Relaxed structures from a DFT study of the etch step *WF5 + *F → WF6(g) (the W is an adatom, and takes F from the terrace) on W(110) with 8.0 F per nm² on its terrace

They can include metastable forms and reference structures, such as a clean host or a free molecule. Learned potentials proposed many of the starting structures, and made any amorphous part.

A slab (F14W65), relaxed in r2SCAN+rVV10 with the first 32 atoms held:
79
Lattice="10.9511 0 0 -3.6504 10.3248 0 0 0 22.5" pbc="T T F"
W 0.913 1.291 6
W 3.65 1.291 6
W 6.388 1.291 6
W 9.126 1.291 6
W 0 3.872 6
W 2.738 3.872 6
W 5.475 3.872 6
W 8.213 3.872 6
W -0.913 6.453 6
W 1.825 6.453 6
W 4.563 6.453 6
W 7.301 6.453 6
W -1.825 9.034 6
W 0.913 9.034 6
W 3.65 9.034 6
W 6.388 9.034 6
W 0 0 8.235
W 2.738 0 8.235
W 5.476 0 8.235
W 8.213 0 8.235
W -0.913 2.581 8.235
W 1.825 2.581 8.235
W 4.563 2.581 8.235
W 7.301 2.581 8.235
W -1.825 5.162 8.235
W 0.913 5.162 8.235
W 3.65 5.162 8.235
W 6.388 5.162 8.235
W -2.738 7.744 8.235
W 0 7.744 8.235
W 2.738 7.744 8.235
W 5.475 7.744 8.235
W 0.922 1.276 10.444
W -0.029 3.841 10.443
W 1.825 6.451 10.425
W 3.682 9.057 10.443
W 3.65 1.294 10.479
W 6.394 1.298 10.472
W 9.113 1.295 10.522
W 2.714 3.873 10.462
W 5.468 3.88 10.476
W 8.178 3.884 10.54
W -0.915 6.445 10.47
W 4.562 6.459 10.477
W 7.295 6.457 10.54
W -1.809 9.022 10.471
W 0.938 9.032 10.464
W 6.404 9.036 10.527
W -0.784 2.54 12.584
W 1.808 2.58 12.643
W 4.55 2.578 12.591
W 0.876 5.1 12.613
W 2.773 7.807 12.619
W -0.895 10.309 12.6
W 1.83 10.296 12.611
W 0.088 0.037 12.663
W 8.156 0.016 12.709
W -1.814 5.223 12.67
W 3.569 5.207 12.652
W 0.077 7.687 12.654
W 5.453 7.726 12.701
W -2.616 7.768 12.728
W 7.171 2.555 12.782
W 6.258 5.139 12.75
F 9.154 3.593 14.074
F 4.091 0.051 14.223
F 3.203 2.554 14.231
F 5.285 9.148 14.237
F 7.762 1.318 14.337
F 8.563 6.395 14.311
F 5.974 6.509 14.304
F -3.104 9.102 14.293
F 6.655 3.882 14.354
W 1.817 6.435 14.664
F 0.62 4.862 14.785
F 3.448 5.295 14.827
F 0.191 7.589 14.821
F 2.943 8.04 14.811
F 1.803 6.398 16.568

A slab (F14W65), relaxed in r2SCAN+rVV10 with the first 32 atoms held:
79
Lattice="10.9511 0 0 -3.6504 10.3248 0 0 0 22.5" pbc="T T F"
W 0.913 1.291 6
W 3.65 1.291 6
W 6.388 1.291 6
W 9.126 1.291 6
W 0 3.872 6
W 2.738 3.872 6
W 5.475 3.872 6
W 8.213 3.872 6
W -0.913 6.453 6
W 1.825 6.453 6
W 4.563 6.453 6
W 7.301 6.453 6
W -1.825 9.034 6
W 0.913 9.034 6
W 3.65 9.034 6
W 6.388 9.034 6
W 0 0 8.235
W 2.738 0 8.235
W 5.476 0 8.235
W 8.213 0 8.235
W -0.913 2.581 8.235
W 1.825 2.581 8.235
W 4.563 2.581 8.235
W 7.301 2.581 8.235
W -1.825 5.162 8.235
W 0.913 5.162 8.235
W 3.65 5.162 8.235
W 6.388 5.162 8.235
W -2.738 7.744 8.235
W 0 7.744 8.235
W 2.738 7.744 8.235
W 5.475 7.744 8.235
W 2.736 3.837 10.446
W 1.848 6.429 10.446
W 4.569 6.457 10.448
W 6.413 9.061 10.436
W 0.917 1.294 10.497
W 3.665 1.28 10.525
W 6.38 1.308 10.537
W 9.1 1.326 10.476
W 0.01 3.85 10.491
W 5.478 3.878 10.484
W 8.214 3.886 10.496
W -0.912 6.454 10.465
W 7.283 6.477 10.457
W -1.811 9.019 10.49
W 0.932 9.018 10.479
W 3.659 9.039 10.488
W 10.866 0.027 12.533
W 9.07 5.227 12.54
W 0.912 5.126 12.609
W 3.615 5.091 12.623
W 0.059 7.631 12.613
W 5.543 7.824 12.626
W 4.564 10.29 12.614
W 1.855 2.571 12.718
W 4.594 2.629 12.714
W 6.385 5.237 12.694
W -2.649 7.718 12.702
W 2.729 7.657 12.692
W -0.863 10.245 12.66
W 1.803 10.207 12.72
W 10.035 2.482 12.804
W 7.302 2.689 12.751
F -0.587 4.497 14.053
F -2.48 9.647 14.069
F 6.936 0.098 14.243
F 0.556 2.265 14.323
F 3.23 2.357 14.275
F 5.924 2.48 14.308
F -1.191 7.506 14.287
F 0.445 10.227 14.322
F 8.637 2.543 14.354
W 4.573 6.482 14.673
F 3.422 4.893 14.818
F 2.953 7.629 14.848
F 5.733 8.082 14.811
F 6.174 5.31 14.859
F 4.584 6.506 16.579

A slab (F14W65), relaxed in r2SCAN+rVV10 with the first 32 atoms held:
79
Lattice="10.9511 0 0 -3.6504 10.3248 0 0 0 22.5" pbc="T T F"
W 0.913 1.291 6
W 3.65 1.291 6
W 6.388 1.291 6
W 9.126 1.291 6
W 0 3.872 6
W 2.738 3.872 6
W 5.475 3.872 6
W 8.213 3.872 6
W -0.913 6.453 6
W 1.825 6.453 6
W 4.563 6.453 6
W 7.301 6.453 6
W -1.825 9.034 6
W 0.913 9.034 6
W 3.65 9.034 6
W 6.388 9.034 6
W 0 0 8.235
W 2.738 0 8.235
W 5.476 0 8.235
W 8.213 0 8.235
W -0.913 2.581 8.235
W 1.825 2.581 8.235
W 4.563 2.581 8.235
W 7.301 2.581 8.235
W -1.825 5.162 8.235
W 0.913 5.162 8.235
W 3.65 5.162 8.235
W 6.388 5.162 8.235
W -2.738 7.744 8.235
W 0 7.744 8.235
W 2.738 7.744 8.235
W 5.475 7.744 8.235
W -0.013 3.846 10.432
W 1.824 6.454 10.43
W 3.669 9.055 10.435
W 0.914 1.279 10.457
W 3.651 1.288 10.471
W 6.39 1.302 10.462
W 2.721 3.876 10.459
W 5.478 3.891 10.479
W 8.196 3.869 10.532
W -0.914 6.438 10.451
W 4.566 6.456 10.484
W 7.29 6.463 10.495
W -1.824 9.015 10.477
W 0.928 9.024 10.467
W 6.389 9.051 10.547
W 9.122 1.295 10.587
W 1.839 2.613 12.617
W 4.57 2.591 12.586
W 0.884 5.102 12.608
W 9.086 5.22 12.625
W -2.636 7.722 12.644
W 2.753 7.796 12.614
W -0.92 10.324 12.592
W 1.821 10.279 12.612
W 0.161 0.051 12.74
W -0.74 2.592 12.692
W 3.582 5.208 12.654
W 0.032 7.648 12.688
W 5.439 7.71 12.701
W 4.41 10.294 12.695
W 7.136 2.575 12.765
W 6.37 5.187 12.773
F 9.24 3.747 14.136
F 4.093 0.052 14.205
F 3.205 2.534 14.214
F 5.289 9.185 14.197
F 10.374 1.201 14.293
F 7.818 1.355 14.277
F 5.919 6.524 14.342
F -3.146 8.899 14.272
F 6.705 3.894 14.368
W 1.834 6.433 14.671
F 0.666 4.848 14.799
F 3.462 5.287 14.822
F 2.965 8.039 14.808
F 0.217 7.593 14.852
F 1.841 6.418 16.575

A slab (F8W64), relaxed in r2SCAN+rVV10 with the first 32 atoms held:
72
Lattice="10.9511 0 0 -3.6504 10.3248 0 0 0 22.5" pbc="T T F"
W 0.913 1.291 6
W 3.65 1.291 6
W 6.388 1.291 6
W 9.126 1.291 6
W 0 3.872 6
W 2.738 3.872 6
W 5.475 3.872 6
W 8.213 3.872 6
W -0.913 6.453 6
W 1.825 6.453 6
W 4.563 6.453 6
W 7.301 6.453 6
W -1.825 9.034 6
W 0.913 9.034 6
W 3.65 9.034 6
W 6.388 9.034 6
W 0 0 8.235
W 2.738 0 8.235
W 5.476 0 8.235
W 8.213 0 8.235
W -0.913 2.581 8.235
W 1.825 2.581 8.235
W 4.563 2.581 8.235
W 7.301 2.581 8.235
W -1.825 5.162 8.235
W 0.913 5.162 8.235
W 3.65 5.162 8.235
W 6.388 5.162 8.235
W -2.738 7.744 8.235
W 0 7.744 8.235
W 2.738 7.744 8.235
W 5.475 7.744 8.235
W -0.921 6.462 10.444
W 1.825 6.454 10.439
W 0.911 9.029 10.432
W 0.895 1.31 10.466
W 3.646 1.294 10.453
W 6.397 1.281 10.456
W 0.001 3.882 10.462
W 2.746 3.867 10.457
W 5.506 3.857 10.47
W 4.585 6.437 10.47
W 7.294 6.461 10.532
W -1.849 9.04 10.477
W 3.664 9.017 10.459
W 9.117 1.297 10.591
W 8.215 3.866 10.564
W 6.368 9.045 10.575
W 2.741 0.004 12.55
W 3.66 5.156 12.544
W 4.561 2.492 12.625
W 1.834 2.675 12.64
W 0.967 5.206 12.572
W 2.703 7.701 12.565
W -0.013 7.763 12.592
W 1.794 10.245 12.559
W 0.116 0.086 12.729
W -1.76 5.256 12.674
W -2.631 7.754 12.663
W 7.13 2.51 12.763
W -0.719 2.652 12.752
W 6.362 5.149 12.765
W 5.363 7.665 12.781
W 4.399 10.231 12.762
F 9.404 3.862 14.242
F 7.563 8.878 14.225
F 10.369 1.223 14.321
F 7.852 1.339 14.298
F 3.178 2.506 14.262
F 6.888 3.883 14.337
F 5.059 9.066 14.334
F 5.978 6.489 14.375

A slab (F14W65), relaxed in r2SCAN+rVV10 with the first 32 atoms held:
79
Lattice="10.9511 0 0 -3.6504 10.3248 0 0 0 22.5" pbc="T T F"
W 0.913 1.291 6
W 3.65 1.291 6
W 6.388 1.291 6
W 9.126 1.291 6
W 0 3.872 6
W 2.738 3.872 6
W 5.475 3.872 6
W 8.213 3.872 6
W -0.913 6.453 6
W 1.825 6.453 6
W 4.563 6.453 6
W 7.301 6.453 6
W -1.825 9.034 6
W 0.913 9.034 6
W 3.65 9.034 6
W 6.388 9.034 6
W 0 0 8.235
W 2.738 0 8.235
W 5.476 0 8.235
W 8.213 0 8.235
W -0.913 2.581 8.235
W 1.825 2.581 8.235
W 4.563 2.581 8.235
W 7.301 2.581 8.235
W -1.825 5.162 8.235
W 0.913 5.162 8.235
W 3.65 5.162 8.235
W 6.388 5.162 8.235
W -2.738 7.744 8.235
W 0 7.744 8.235
W 2.738 7.744 8.235
W 5.475 7.744 8.235
W 0.905 1.3 10.5
W 3.64 1.288 10.478
W 6.359 1.3 10.463
W 9.118 1.29 10.453
W -0.01 3.866 10.518
W 2.751 3.854 10.464
W 5.454 3.888 10.459
W 8.207 3.879 10.521
W -0.902 6.442 10.479
W 1.848 6.435 10.504
W 4.57 6.461 10.492
W 7.296 6.464 10.478
W -1.841 9.042 10.473
W 0.916 9.016 10.454
W 3.646 9.041 10.465
W 6.373 9.047 10.473
W 5.465 0.042 12.627
W 8.188 0.049 12.588
W 7.283 2.654 12.6
W 0.963 5.1 12.644
W -2.665 7.675 12.591
W -0.041 7.848 12.61
W 2.772 7.787 12.645
W -0.829 10.255 12.611
W 10.809 0.01 12.67
W 10.013 2.487 12.688
W 1.788 2.628 12.681
W 4.527 2.614 12.731
W 3.687 5.055 12.749
W 6.351 5.227 12.717
W -1.796 5.315 12.744
W 5.418 7.787 12.68
F 1.267 7.055 14.048
F 1.448 0.498 14.072
F 8.69 3.363 14.08
F 7.11 8.571 14.091
F 6.841 0.24 14.229
F 0.425 2.72 14.282
F -0.406 5.146 14.256
F 4.093 7.898 14.311
F 4.829 2.211 14.695
F 6.875 5.293 14.686
F 3.292 5.429 14.698
W 5.059 4.289 15.174
F 6.402 3.382 16.083
F 5.142 5.788 16.247
F 3.716 3.619 16.252

A slab (F14W65), relaxed in r2SCAN+rVV10 with the first 32 atoms held:
79
Lattice="10.9511 0 0 -3.6504 10.3248 0 0 0 22.5" pbc="T T F"
W 0.913 1.291 6
W 3.65 1.291 6
W 6.388 1.291 6
W 9.126 1.291 6
W 0 3.872 6
W 2.738 3.872 6
W 5.475 3.872 6
W 8.213 3.872 6
W -0.913 6.453 6
W 1.825 6.453 6
W 4.563 6.453 6
W 7.301 6.453 6
W -1.825 9.034 6
W 0.913 9.034 6
W 3.65 9.034 6
W 6.388 9.034 6
W 0 0 8.235
W 2.738 0 8.235
W 5.476 0 8.235
W 8.213 0 8.235
W -0.913 2.581 8.235
W 1.825 2.581 8.235
W 4.563 2.581 8.235
W 7.301 2.581 8.235
W -1.825 5.162 8.235
W 0.913 5.162 8.235
W 3.65 5.162 8.235
W 6.388 5.162 8.235
W -2.738 7.744 8.235
W 0 7.744 8.235
W 2.738 7.744 8.235
W 5.475 7.744 8.235
W 9.118 1.289 10.44
W 7.318 6.444 10.448
W 0.924 1.276 10.5
W 3.631 1.3 10.486
W 6.367 1.311 10.484
W 0.008 3.855 10.48
W 2.736 3.872 10.508
W 5.461 3.895 10.45
W 8.203 3.885 10.464
W -0.901 6.441 10.466
W 1.84 6.455 10.526
W 4.576 6.456 10.465
W -1.817 9.029 10.501
W 0.903 9.033 10.513
W 3.638 9.044 10.481
W 6.395 9.028 10.456
W 10.812 0.023 12.61
W 10.035 2.538 12.605
W 7.251 2.59 12.573
W 9.104 5.148 12.62
W 8.228 7.66 12.608
W 5.428 7.768 12.57
W 4.659 10.312 12.604
W 5.418 0.012 12.659
W 1.795 2.572 12.748
W 4.534 2.63 12.698
W 0.914 5.141 12.663
W 6.404 5.177 12.725
W -0.039 7.709 12.67
W 2.857 7.821 12.72
W 2.827 0.035 12.769
W 3.792 5.192 12.751
F 7.092 0.969 14.028
F 1.156 6.73 14.093
F -2.761 9.264 14.058
F 9.552 3.831 14.225
F 2.232 1.242 14.334
F 1.283 3.886 14.299
F -0.328 8.992 14.295
F 2.263 9.068 14.27
F 4.7 2.16 14.668
F 6.864 5.102 14.707
F 3.33 5.473 14.698
W 4.993 4.196 15.177
F 6.293 3.232 16.092
F 3.604 3.597 16.229
F 5.156 5.673 16.274

A slab (F14W65), relaxed in r2SCAN+rVV10 with the first 32 atoms held:
79
Lattice="10.9511 0 0 -3.6504 10.3248 0 0 0 22.5" pbc="T T F"
W 0.913 1.291 6
W 3.65 1.291 6
W 6.388 1.291 6
W 9.126 1.291 6
W 0 3.872 6
W 2.738 3.872 6
W 5.475 3.872 6
W 8.213 3.872 6
W -0.913 6.453 6
W 1.825 6.453 6
W 4.563 6.453 6
W 7.301 6.453 6
W -1.825 9.034 6
W 0.913 9.034 6
W 3.65 9.034 6
W 6.388 9.034 6
W 0 0 8.235
W 2.738 0 8.235
W 5.476 0 8.235
W 8.213 0 8.235
W -0.913 2.581 8.235
W 1.825 2.581 8.235
W 4.563 2.581 8.235
W 7.301 2.581 8.235
W -1.825 5.162 8.235
W 0.913 5.162 8.235
W 3.65 5.162 8.235
W 6.388 5.162 8.235
W -2.738 7.744 8.235
W 0 7.744 8.235
W 2.738 7.744 8.235
W 5.475 7.744 8.235
W 0.901 1.306 10.48
W 3.65 1.295 10.453
W 6.382 1.295 10.507
W 9.135 1.309 10.505
W -0.002 3.883 10.454
W 2.754 3.856 10.472
W 5.474 3.884 10.482
W 8.209 3.886 10.501
W 1.847 6.43 10.475
W 4.563 6.433 10.468
W -0.921 6.466 10.457
W 7.293 6.464 10.476
W 0.923 9.014 10.46
W 3.658 9.043 10.512
W 6.376 9.033 10.507
W -1.851 9.051 10.477
W 1.764 2.652 12.599
W 0.939 5.115 12.586
W 9.095 5.207 12.616
W 2.74 7.65 12.65
W 5.408 7.707 12.638
W -0.136 7.756 12.611
W -0.8 10.282 12.576
W 1.699 10.261 12.62
W 8.265 0.038 12.674
W -0.017 0.079 12.736
W 7.235 2.54 12.708
W -0.89 2.618 12.679
W 4.582 2.553 12.738
W 6.325 5.222 12.734
W -2.691 7.742 12.658
W 3.708 5.098 12.785
F 1.74 0.939 14.044
F 1.122 6.852 14.048
F 8.81 3.577 14.081
F 5.061 8.987 14.234
F 7.612 8.955 14.23
F 2.522 9.147 14.157
F 7.47 1.167 14.261
F 10.23 1.307 14.317
F 4.457 2.12 14.721
F 6.76 4.983 14.696
F 3.217 5.395 14.748
W 4.872 4.138 15.216
F 6.155 3.148 16.123
F 3.505 3.588 16.331
F 5.107 5.636 16.269
